Relaxed structures from a DFT study of an O vacancy near the interface of amorphous Al2O3 on amorphous InGa3Zn2O8

They can include metastable forms and reference structures, such as a clean host or a free molecule. Learned potentials proposed many of the starting structures, and made any amorphous part.

A periodic cell (Al52Ga30In10O157Zn20), relaxed in r2SCAN:
269
Lattice="11 0 0 0 11 0 0 0 25.3497" pbc="T T T"
Ga 8.361 3.857 0.241
O 7.868 9.377 0.24
O 0.264 9.913 0.29
In 2.488 3.888 0.489
Zn 7.605 0.352 0.736
Zn 3.609 0.746 0.717
Ga 9.575 9.084 0.94
Ga 5.561 5.186 0.996
O 5.885 7.132 0.954
O 3.694 5.481 1.126
Ga 3.221 7.271 1.052
O 5.761 3.159 1.232
O 8.883 5.431 1.179
In 10.89 6.16 1.211
O 1.404 7.742 1.214
O 8.991 2.785 1.623
O 0.344 0.98 1.793
O 2.944 2.303 1.775
Zn 10.94 2.87 1.762
Zn 1.411 9.755 1.923
O 3.177 10.415 2.017
O 6.282 0.348 2.161
O 8.989 10.545 2.15
O 0.772 4.511 2.332
O 9.807 7.757 2.319
Ga 5.997 2.071 2.66
O 3.898 7.887 2.681
Zn 8.259 6.363 2.821
O 5.943 5.419 2.862
Ga 5.596 7.262 3.072
Ga 10.281 0.365 3.212
Zn 8.682 3.598 3.31
O 7.251 7.952 3.337
In 7.284 10 3.432
Ga 2.772 1.927 3.555
O 0.331 9.81 3.606
Ga 3.757 9.886 3.646
O 4.613 2.473 3.918
O 1.034 6.795 3.889
Ga 10.691 8.042 3.924
O 7.245 2.402 3.982
Zn 4.722 4.543 4.012
Ga 1.304 4.908 4.081
O 9.966 1.868 4.278
O 8.676 5.174 4.325
O 5.414 9.866 4.405
Zn 2.85 7.427 4.461
O 2.788 0.425 4.63
O 1.74 3.028 4.566
O 3.101 5.309 4.753
O 8.637 10.671 4.936
O 4.965 7.301 5.039
Zn 1.802 9.668 5.035
Ga 8.277 1.504 5.268
Ga 5.437 2.369 5.625
O 10.003 7.977 5.598
O 5.833 4.185 5.718
Zn 10.761 2.899 5.802
O 0.487 4.749 5.81
Ga 5.192 8.872 6.039
O 6.657 1.152 6.248
In 7.776 4.947 6.234
Zn 4.747 5.96 6.378
O 8.795 2.835 6.532
In 2.397 3.991 6.561
Zn 10.739 6.355 6.623
In 9.002 9.45 6.63
O 0.961 10.31 6.605
Zn 2.307 0.808 6.741
O 3.906 2.349 6.745
O 6.919 9.048 6.981
O 4.619 10.45 6.951
O 1.049 2.406 7.314
O 1.321 7.123 7.442
O 9.146 5.8 7.473
O 6.293 6.024 7.573
Ga 6.408 10.804 7.637
O 3.644 5.147 7.764
O 4.317 8.033 7.75
Ga 0.927 8.868 7.752
O 8.496 0.061 8.086
O 10.134 8.951 8.417
Ga 4.384 1.913 8.499
In 8.011 2.244 8.481
Ga 3.885 9.763 8.573
O 3.123 0.632 8.74
Zn 2.851 6.812 8.688
O 6.083 1.283 8.793
In 6.181 7.741 8.839
Ga 5.424 4.825 8.883
O 7.134 4.047 9.043
O 2.157 9.235 9.03
Ga 0.407 2.57 9.067
Zn 8.854 5.105 9.232
O 5.661 9.795 9.437
O 9.699 3.182 9.453
O 4.455 3.319 9.649
O 0.146 0.804 9.717
Ga 9.523 10.875 9.739
O 1.579 3.869 9.753
Ga 9.578 7.888 9.85
O 7.853 7.291 9.944
O 4.93 6.283 9.952
Zn 1.858 10.956 10.135
O 10.212 6.235 10.238
O 8.211 1.024 10.53
Zn 6.302 0.313 10.604
O 2.292 6.852 10.698
Ga 3.032 3.323 10.806
O 9.765 9.434 10.952
In 0.804 5.347 11.157
O 3.005 9.852 11.291
O 2.418 1.699 11.431
In 9.189 2.603 11.621
Zn 7.755 6.312 11.71
Ga 4.306 6.385 11.707
Ga 2.216 8.345 11.88
O 0.011 3.532 12.046
O 3.487 4.647 12.028
O 5.293 1.063 12.059
O 8.216 4.478 12.091
O 5.998 6.95 12.345
Zn 3.616 0.229 12.471
Ga 1.046 1.526 12.724
O 10.266 1.06 12.785
Ga 9.825 9.079 12.805
O 8.461 7.824 12.944
O 0.619 8.326 12.936
O 3.467 7.505 13.001
O 0.699 5.637 13.263
Ga 6.181 1.892 13.401
O 1.934 0.048 13.483
Ga 6.696 8.248 13.499
O 8.028 2.13 13.588
O 5.99 3.705 13.646
Al 0.171 4.059 13.82
Zn 4.106 4.146 13.751
Al 7.843 4.104 13.787
O 6.566 10.046 13.755
O 1.378 2.762 14.006
Al 0.738 7.066 14.226
O 9.707 10.021 14.385
Ga 9.446 0.95 14.543
O 9.545 4.042 14.565
O 7.503 5.614 14.764
Al 3.744 7.518 14.82
O 4.205 5.716 15.008
O 5.531 1.38 15.111
O 5.78 7.623 15.079
O 3.379 9.317 15.1
Al 2.015 10.484 15.121
O 2.094 6.829 15.278
O 10.351 7.292 15.262
Al 6.486 10.853 15.292
O 3.313 3.438 15.503
Al 5.887 5.797 15.604
Al 8.8 6.495 15.684
Al 1.511 2.509 15.788
O 0.844 4.295 15.835
Al 2.542 5.145 15.847
O 8.085 0.378 15.891
O 10.562 1.912 15.853
Al 9.973 9.001 15.872
O 2.33 0.951 16.042
O 0.684 9.676 16.037
O 8.309 8.218 16.082
Al 4.819 2.712 16.161
Al 9.867 3.582 16.356
O 5.857 4.136 16.468
O 5.77 9.818 16.505
Al 6.63 8.226 16.718
Al 4.099 9.375 16.732
O 8.165 2.886 16.944
O 9.051 5.202 16.91
O 4.108 7.659 17.015
O 6.734 6.386 17.165
Al 7.381 4.438 17.348
Al 8.058 1.221 17.458
O 2.647 5.31 17.598
O 4.39 1.96 17.66
O 2.959 10.204 17.669
O 1.631 2.583 17.759
Al 1.19 9.634 17.773
Al 2.762 1.035 17.911
Al 2.943 6.984 18.148
O 10.412 3.489 18.185
O 1.485 7.967 18.23
O 10.29 9.134 18.163
O 6.628 0.643 18.33
Al 1.288 4.345 18.358
O 6.932 8.562 18.448
O 9.449 0.83 18.488
Al 0.015 1.821 18.537
O 0.994 0.232 18.589
O 0.218 5.743 18.619
Al 7.335 6.855 18.916
Al 9.553 5.071 18.953
Al 10.839 7.46 18.964
O 7.594 4.795 19.076
O 9.081 6.877 19.084
Al 5.221 1.59 19.212
Al 6.472 10.091 19.362
Al 9.541 10.265 19.368
O 3.485 0.964 19.676
O 4.837 9.37 19.7
O 3.545 6.814 19.785
O 6.024 2.951 20.145
O 1.995 4.247 20.08
O 6.057 6.471 20.099
O 8.035 10.073 20.244
O 0.571 1.917 20.252
Al 1.091 0.168 20.487
Al 6.238 4.732 20.536
O 5.799 0.498 20.63
O 2.218 9.757 20.624
O 9.864 4.704 20.681
O 0.271 7.523 20.689
Al 4.996 7.847 20.675
Al 3.893 10.517 20.692
Al 3.025 5.515 20.838
O 10.531 10.363 20.792
Al 1.406 3.037 21.261
Al 6.629 1.857 21.498
O 4.459 4.661 21.456
Al 0.119 5.842 21.53
Al 1.817 8.16 21.55
O 6.318 8.567 21.709
O 1.868 6.253 21.938
O 3.679 8.144 21.941
Al 7.68 9.57 21.913
O 8.316 2.352 21.988
O 7.263 4.9 22.052
Al 8.956 4.231 22.163
O 1.112 0.422 22.293
O 2.784 2.451 22.27
O 0.499 3.977 22.407
O 4.017 10.916 22.517
Al 10.714 10.204 22.603
Al 4.199 3.423 22.706
O 9.185 9.071 22.723
O 9.857 6.04 22.764
O 7.177 0.086 22.89
O 5.696 2.493 22.869
O 0.901 8.848 23.049
Al 2.584 0.826 23.078
Al 8.512 1.351 23.467
Al 6.647 5.754 23.492
Al 9.313 7.483 23.536
Al 4.272 7.905 23.556
Al 5.463 10.767 23.583
O 5.082 6.396 23.653
O 10.028 0.494 23.887
O 9.328 3.779 23.957
Al 0.096 3.967 24.085
O 7.662 7.102 24.052
O 5.435 9.119 24.258
O 4.071 3.474 24.47
O 2.161 0.558 24.738
O 2.923 8.034 24.701
Al 5.752 2.603 24.787
O 6.685 4.531 24.842
Al 1.084 8.414 24.791
O 5.157 0.874 24.917
O 7.585 1.923 24.878
O 0.968 5.182 25.006
O 10.317 7.711 24.984
O 0.567 2.612 25.123
Al 6.681 8.162 25.118
Al 0.443 0.771 25.264

A periodic cell (Al52Ga30In10O157Zn20, charge +2), relaxed in HSE06:
269
Lattice="11 0 0 0 11 0 0 0 25.3497" pbc="T T T"
Ga 8.415 3.937 0.263
O 7.82 9.322 0.267
O 0.293 9.925 0.264
In 2.503 3.877 0.359
Zn 7.109 0.164 0.457
Zn 3.599 0.795 0.501
O 5.894 7.081 0.762
Ga 5.516 5.025 0.91
Ga 9.592 9.099 0.915
O 3.698 5.468 1.027
Ga 3.234 7.268 0.974
O 5.798 3.054 1.174
O 8.918 5.525 1.173
In 10.92 6.19 1.197
O 1.44 7.743 1.192
O 3.368 10.145 1.486
O 0.386 1.016 1.704
O 3.018 2.31 1.652
O 9.025 2.895 1.651
Zn 10.961 2.917 1.678
Zn 1.53 9.811 1.833
O 6.039 0.207 2.183
O 9.021 10.514 2.156
O 0.777 4.54 2.35
O 9.874 7.806 2.359
Ga 6.06 2.033 2.639
Ga 5.744 7.233 2.598
O 4.014 7.859 2.627
O 5.938 5.389 2.74
Zn 8.405 6.321 2.937
Ga 4.381 10.274 2.954
Ga 10.325 0.416 3.089
O 7.236 7.877 3.344
Ga 2.924 2.038 3.441
Zn 8.7 3.518 3.427
In 7.466 9.923 3.414
O 0.496 9.881 3.542
O 7.357 2.145 3.902
O 4.721 2.471 3.903
O 1.116 6.833 3.935
Ga 10.819 8.132 3.928
O 3.097 0.248 3.962
Zn 4.915 4.596 4.135
Ga 1.347 4.853 4.07
Zn 2.97 7.16 4.18
O 10.021 1.78 4.296
O 5.558 9.876 4.276
O 8.617 5.109 4.424
O 1.812 2.894 4.557
O 3.159 5.194 4.664
Zn 1.716 10.55 4.964
O 8.667 10.552 4.994
Ga 8.315 1.364 5.329
O 4.078 7.899 5.506
O 10.057 7.984 5.563
Ga 5.5 2.303 5.657
O 5.961 4.076 5.679
O 0.559 4.674 5.772
Zn 10.738 2.871 5.861
Ga 5.189 9.238 5.94
O 6.659 1.037 6.274
In 7.624 5.026 6.38
In 2.49 3.865 6.504
Zn 10.729 6.291 6.526
O 0.808 10.304 6.522
O 8.88 2.647 6.572
In 8.891 9.309 6.662
O 4.003 2.383 6.758
Zn 4.266 6.612 6.825
O 6.811 9.052 6.96
O 4.57 10.446 7.161
O 9.127 5.839 7.434
O 1.286 7.086 7.434
O 1.007 2.466 7.455
O 6.045 6.208 7.523
Ga 0.824 8.795 7.663
Zn 1.55 0.576 7.786
O 3.507 5.147 7.816
Ga 6.417 10.759 7.823
O 8.457 10.986 8.171
O 4.032 7.995 8.447
O 10.066 8.842 8.358
Ga 4.41 1.91 8.485
In 8.009 2.251 8.479
O 7.083 4.119 8.606
O 6.112 1.33 8.849
Ga 5.316 4.836 8.786
Ga 3.776 9.795 8.821
Zn 2.569 6.678 8.892
O 1.855 9.655 8.873
O 3.175 0.703 8.992
In 6.049 7.737 9.056
Ga 0.319 2.766 9.179
Zn 8.8 5.18 9.207
O 9.598 3.282 9.521
O 5.734 9.846 9.521
O 0.126 0.889 9.616
O 4.419 3.336 9.623
Ga 9.498 10.925 9.788
O 1.534 3.966 9.879
O 7.828 7.284 9.936
Ga 9.542 7.92 9.878
O 5.059 6.109 10.117
O 10.099 6.25 10.32
Zn 1.797 0.061 10.381
O 8.236 1.091 10.57
Zn 6.34 0.369 10.676
O 2.02 6.884 10.728
Ga 3.035 3.359 10.828
O 9.806 9.472 10.953
O 3.031 9.777 11.205
In 0.662 5.37 11.279
O 2.383 1.737 11.478
In 9.175 2.613 11.725
Zn 7.866 6.338 11.764
Ga 4.505 6.277 11.857
Ga 2.24 8.288 11.919
O 5.298 1.068 12.117
O 10.981 3.533 12.135
O 8.195 4.468 12.133
O 3.531 4.63 12.085
O 6.12 6.968 12.423
Zn 3.659 0.159 12.464
O 10.296 1.036 12.82
Ga 1.062 1.542 12.81
Ga 9.892 9.123 12.846
O 3.541 7.466 12.974
O 8.537 7.871 12.954
O 0.666 8.351 13.003
O 0.63 5.66 13.346
O 1.981 0.025 13.459
Ga 6.197 1.884 13.46
O 8.043 2.115 13.618
Ga 6.789 8.27 13.575
O 6.008 3.694 13.699
Zn 4.109 4.087 13.805
Al 7.842 4.109 13.835
O 6.6 10.062 13.79
Al 0.175 4.068 13.922
O 1.404 2.783 14.05
Al 0.729 7.091 14.302
O 9.733 10.025 14.445
Ga 9.461 0.938 14.59
O 9.534 4.021 14.616
O 7.526 5.623 14.801
Al 3.782 7.507 14.823
O 4.232 5.707 15.008
O 5.8 7.622 15.1
O 3.422 9.312 15.074
Al 2.052 10.472 15.111
O 5.549 1.376 15.155
O 2.132 6.827 15.272
Al 6.508 10.853 15.332
O 10.362 7.295 15.355
O 3.334 3.436 15.54
Al 5.903 5.797 15.624
Al 8.802 6.505 15.745
Al 1.534 2.515 15.823
O 0.868 4.306 15.848
O 8.098 0.389 15.917
O 10.577 1.915 15.883
Al 2.571 5.149 15.856
O 2.346 0.947 16.026
Al 9.991 9.004 15.955
O 0.738 9.65 16.012
O 8.3 8.227 16.085
Al 4.842 2.714 16.195
Al 9.847 3.563 16.39
O 5.867 4.143 16.495
O 5.788 9.811 16.527
Al 6.633 8.218 16.738
Al 4.122 9.365 16.715
O 9.058 5.195 16.948
O 8.164 2.891 16.979
O 4.116 7.653 16.999
O 6.753 6.381 17.183
Al 7.384 4.445 17.369
Al 8.058 1.227 17.476
O 2.658 5.312 17.6
O 2.982 10.2 17.645
O 4.399 1.957 17.678
O 1.649 2.575 17.75
Al 1.231 9.626 17.737
Al 2.783 1.027 17.894
Al 2.955 6.983 18.136
O 10.285 9.128 18.065
O 10.435 3.488 18.185
O 1.498 7.968 18.23
O 6.631 0.636 18.331
Al 1.292 4.342 18.334
O 1.002 0.216 18.547
O 9.465 0.828 18.469
Al 0.03 1.812 18.497
O 6.934 8.546 18.464
O 0.233 5.74 18.61
Al 9.568 5.081 18.937
Al 7.357 6.853 18.928
Al 10.857 7.451 18.94
O 7.601 4.811 19.09
O 9.103 6.887 19.072
Al 5.234 1.571 19.215
Al 9.561 10.253 19.305
Al 6.482 10.086 19.361
O 3.495 0.938 19.666
O 4.839 9.37 19.659
O 3.588 6.8 19.757
O 6.054 2.946 20.121
O 2.004 4.243 20.055
O 6.103 6.486 20.141
O 0.586 1.901 20.209
O 8.069 10.063 20.195
Al 1.088 0.149 20.424
Al 6.268 4.729 20.517
O 5.847 0.496 20.631
Al 5.014 7.854 20.641
O 2.2 9.726 20.575
Al 3.855 10.468 20.636
O 9.873 4.712 20.665
O 0.28 7.507 20.667
O 10.544 10.323 20.732
Al 3.055 5.499 20.798
Al 1.411 3.026 21.214
Al 6.689 1.865 21.445
O 4.487 4.643 21.425
Al 0.151 5.824 21.484
Al 1.822 8.137 21.511
O 6.299 8.667 21.682
O 1.897 6.237 21.895
O 3.685 8.15 21.894
Al 7.734 9.571 21.856
O 8.365 2.335 21.977
O 7.302 4.855 22.031
Al 8.992 4.184 22.135
O 1.106 0.408 22.215
O 2.8 2.456 22.223
O 0.495 3.944 22.371
O 4 10.906 22.444
Al 10.737 10.186 22.541
Al 4.241 3.386 22.646
O 9.216 9.055 22.685
O 5.737 2.459 22.822
O 9.961 6.013 22.785
O 7.244 0.054 22.866
Al 2.574 0.827 22.967
O 0.908 8.836 23.017
Al 6.691 5.718 23.445
Al 5.493 10.706 23.391
Al 8.546 1.333 23.458
Al 9.386 7.47 23.489
Al 4.276 7.882 23.496
O 5.148 6.409 23.582
O 10.068 0.485 23.841
O 9.325 3.791 23.959
Al 0.087 4.023 24.039
O 7.723 7.073 23.953
O 5.442 9.106 24.183
O 4.138 3.43 24.423
O 2.139 0.612 24.62
O 2.922 7.985 24.631
Al 5.846 2.557 24.701
O 5.287 0.774 24.83
O 6.715 4.504 24.822
Al 1.096 8.423 24.756
O 7.614 1.867 24.869
Al 6.705 8.12 24.95
O 0.979 5.194 24.999
O 10.324 7.74 24.98
O 0.582 2.654 25.072
Al 0.435 0.793 25.172

A periodic cell (Al52Ga30In10O157Zn20, charge +2), relaxed in HSE06:
269
Lattice="11 0 0 0 11 0 0 0 25.3497" pbc="T T T"
Ga 8.43 4.074 0.23
In 2.481 3.904 0.281
O 7.844 9.328 0.253
O 0.339 10.039 0.283
Zn 7.152 0.175 0.5
Zn 3.578 0.874 0.533
O 5.926 7.08 0.76
Ga 5.486 5.038 0.904
Ga 9.623 9.194 0.924
O 3.677 5.506 1.01
Ga 3.256 7.321 0.958
O 8.949 5.652 1.135
O 5.756 3.063 1.166
In 10.947 6.322 1.208
O 1.483 7.845 1.22
O 3.394 10.149 1.371
O 0.328 1.182 1.639
O 8.966 3.006 1.61
Zn 10.91 3.08 1.599
O 2.954 2.397 1.681
Zn 1.565 9.937 1.873
O 8.978 10.617 2.102
O 6.046 0.222 2.178
O 0.647 4.671 2.449
O 9.934 7.924 2.416
Ga 6.012 2.044 2.633
Ga 5.782 7.238 2.607
O 4.061 7.931 2.606
O 5.899 5.396 2.737
Zn 8.49 6.396 2.949
Ga 4.38 10.191 2.883
Ga 10.288 0.543 3.006
O 7.283 7.907 3.308
Ga 2.904 1.992 3.449
Zn 8.667 3.556 3.419
In 7.471 9.953 3.403
O 0.469 10.09 3.546
O 3.104 0.163 3.816
O 7.285 2.209 3.919
O 4.674 2.493 3.908
O 1.214 7.064 4.013
Ga 10.865 8.349 3.976
Zn 4.877 4.605 4.12
Ga 1.234 5.174 4.077
O 9.926 1.881 4.218
Zn 3.082 7.211 4.205
O 5.565 9.857 4.239
O 8.621 5.155 4.416
O 3.044 5.042 4.6
O 1.75 2.237 4.847
Zn 1.595 0.112 4.99
O 8.678 10.594 4.971
Ga 8.292 1.398 5.301
O 4.523 7.561 5.336
Ga 5.508 2.323 5.639
O 10.094 8.03 5.583
O 5.932 4.112 5.675
O 0.567 4.636 5.702
Zn 10.756 2.821 5.816
Ga 5.282 9.113 5.875
O 6.657 1.046 6.265
In 7.633 5.015 6.364
In 2.47 3.775 6.467
O 0.781 10.358 6.506
O 8.88 2.655 6.559
Zn 10.729 6.285 6.555
In 8.939 9.381 6.664
O 4.039 2.374 6.77
Zn 4.344 6.482 6.831
O 6.872 9.048 6.933
O 4.576 10.338 7.042
O 9.153 5.769 7.439
O 1.309 7.091 7.365
O 0.972 2.486 7.493
O 6.107 6.147 7.598
Ga 0.831 8.808 7.589
Zn 1.504 0.585 7.809
O 3.49 5.08 7.799
Ga 6.389 10.733 7.762
O 8.482 10.989 8.168
O 4.046 7.932 8.335
O 10.092 8.826 8.354
Ga 4.411 1.898 8.495
In 8.017 2.205 8.467
O 7.089 4.058 8.666
Ga 3.775 9.745 8.687
O 6.105 1.277 8.828
Ga 5.337 4.791 8.833
O 1.884 9.59 8.843
O 3.185 0.654 8.933
Zn 2.564 6.655 8.853
In 6.041 7.708 9.074
Ga 0.315 2.752 9.219
Zn 8.789 5.132 9.218
O 9.587 3.235 9.545
O 5.692 9.809 9.465
O 0.147 0.855 9.626
O 4.427 3.3 9.658
Ga 9.507 10.903 9.8
O 1.539 3.949 9.902
Ga 9.55 7.894 9.859
O 7.829 7.277 9.951
O 5.022 6.097 10.123
O 10.1 6.219 10.301
Zn 1.835 0.009 10.358
Zn 6.316 0.329 10.648
O 8.223 1.044 10.579
O 2.022 6.861 10.706
Ga 3.03 3.333 10.851
O 9.805 9.44 10.951
O 3.009 9.745 11.24
In 0.66 5.354 11.277
O 2.38 1.701 11.474
In 9.154 2.586 11.725
Zn 7.859 6.319 11.768
Ga 4.486 6.257 11.871
Ga 2.223 8.253 11.92
O 5.292 1.02 12.114
O 10.961 3.513 12.127
O 8.177 4.446 12.14
O 3.524 4.606 12.101
O 6.105 6.952 12.422
Zn 3.649 0.116 12.487
O 10.286 1.02 12.825
Ga 1.057 1.51 12.808
Ga 9.879 9.094 12.84
O 3.517 7.433 12.99
O 8.524 7.843 12.967
O 0.648 8.316 13.001
O 0.629 5.628 13.344
O 1.967 0.005 13.48
Ga 6.184 1.847 13.456
O 8.03 2.088 13.623
Ga 6.775 8.245 13.582
O 5.993 3.658 13.706
Zn 4.1 4.064 13.819
Al 7.826 4.081 13.841
O 6.587 10.036 13.804
Al 0.154 4.038 13.908
O 1.388 2.76 14.05
Al 0.718 7.06 14.297
O 9.722 10.004 14.436
Ga 9.45 0.92 14.592
O 9.521 4.002 14.617
O 7.509 5.591 14.813
Al 3.764 7.481 14.842
O 4.219 5.682 15.023
O 5.794 7.595 15.111
O 3.405 9.29 15.081
Al 2.031 10.445 15.13
O 5.537 1.35 15.159
O 2.113 6.799 15.28
O 10.35 7.269 15.346
Al 6.498 10.831 15.343
O 3.316 3.412 15.549
Al 5.89 5.77 15.64
Al 8.794 6.476 15.744
Al 1.508 2.488 15.826
O 8.092 0.363 15.925
O 10.566 1.898 15.891
O 0.839 4.279 15.858
Al 2.547 5.121 15.859
Al 9.977 8.979 15.935
O 2.321 0.923 16.038
O 0.71 9.626 16.031
O 8.296 8.202 16.092
Al 4.828 2.689 16.199
Al 9.853 3.558 16.398
O 5.858 4.115 16.512
O 5.774 9.787 16.537
Al 6.628 8.196 16.74
Al 4.106 9.345 16.723
O 8.167 2.871 16.972
O 9.062 5.183 16.956
O 4.093 7.629 16.985
O 6.749 6.355 17.195
Al 7.391 4.421 17.37
Al 8.053 1.21 17.48
O 2.626 5.298 17.6
O 2.952 10.168 17.647
O 4.375 1.92 17.675
O 1.627 2.558 17.756
Al 1.199 9.598 17.762
Al 2.755 0.997 17.898
Al 2.938 6.965 18.13
O 10.283 9.108 18.118
O 10.417 3.48 18.222
O 6.626 0.617 18.338
O 1.474 7.935 18.252
Al 1.288 4.32 18.36
O 9.457 0.823 18.483
Al 0.02 1.803 18.515
O 6.938 8.524 18.465
O 0.99 0.206 18.56
O 0.23 5.704 18.73
Al 7.353 6.833 18.929
Al 9.553 5.052 19.006
Al 10.842 7.434 18.995
O 7.611 4.754 19.101
O 9.092 6.854 19.102
Al 5.206 1.532 19.206
Al 9.561 10.254 19.329
Al 6.477 10.055 19.36
O 4.83 9.342 19.638
O 3.469 0.904 19.67
O 3.611 6.783 19.73
O 2.058 4.211 20.04
O 6.032 2.896 20.125
O 6.094 6.439 20.113
O 0.588 1.91 20.225
O 8.062 10.063 20.205
Al 1.104 0.154 20.434
Al 6.24 4.691 20.499
O 5.797 0.441 20.623
Al 5.018 7.823 20.613
O 2.193 9.712 20.582
O 0.246 7.51 20.726
Al 3.862 10.434 20.651
O 9.803 4.742 20.786
Al 3.078 5.489 20.773
O 10.545 10.349 20.752
Al 1.454 3.022 21.218
Al 6.636 1.79 21.442
O 4.504 4.636 21.412
Al 0.195 5.808 21.532
Al 1.823 8.141 21.531
O 6.336 8.585 21.63
O 1.95 6.265 21.858
O 3.709 8.168 21.876
Al 7.734 9.524 21.854
O 8.329 2.24 21.95
O 7.263 4.807 22.022
Al 8.86 3.993 22.088
O 1.128 0.419 22.224
O 2.847 2.444 22.195
O 0.613 4.019 22.353
O 3.999 10.887 22.472
Al 4.262 3.389 22.639
Al 10.751 10.206 22.55
O 9.232 9.054 22.691
O 5.739 2.435 22.827
O 7.211 0.016 22.851
Al 2.593 0.848 22.971
O 10.289 6.072 23.032
O 0.928 8.873 23.041
Al 6.708 5.721 23.43
Al 5.474 10.713 23.447
Al 8.504 1.255 23.456
Al 9.467 7.499 23.537
Al 4.298 7.889 23.478
O 5.171 6.418 23.574
O 10.066 0.507 23.826
O 9.277 3.877 23.882
O 7.782 7.054 23.926
Al 0.027 4.349 23.951
O 5.484 9.09 24.165
O 4.152 3.462 24.409
O 2.13 0.785 24.625
O 2.945 8.018 24.613
Al 5.854 2.552 24.711
O 7.605 1.837 24.849
O 6.714 4.522 24.825
Al 1.138 8.523 24.79
O 5.263 0.792 24.854
Al 6.75 8.106 24.941
O 0.516 2.845 25.008
O 10.347 7.861 25.039
Al 0.418 0.941 25.139
O 1.02 5.323 25.054
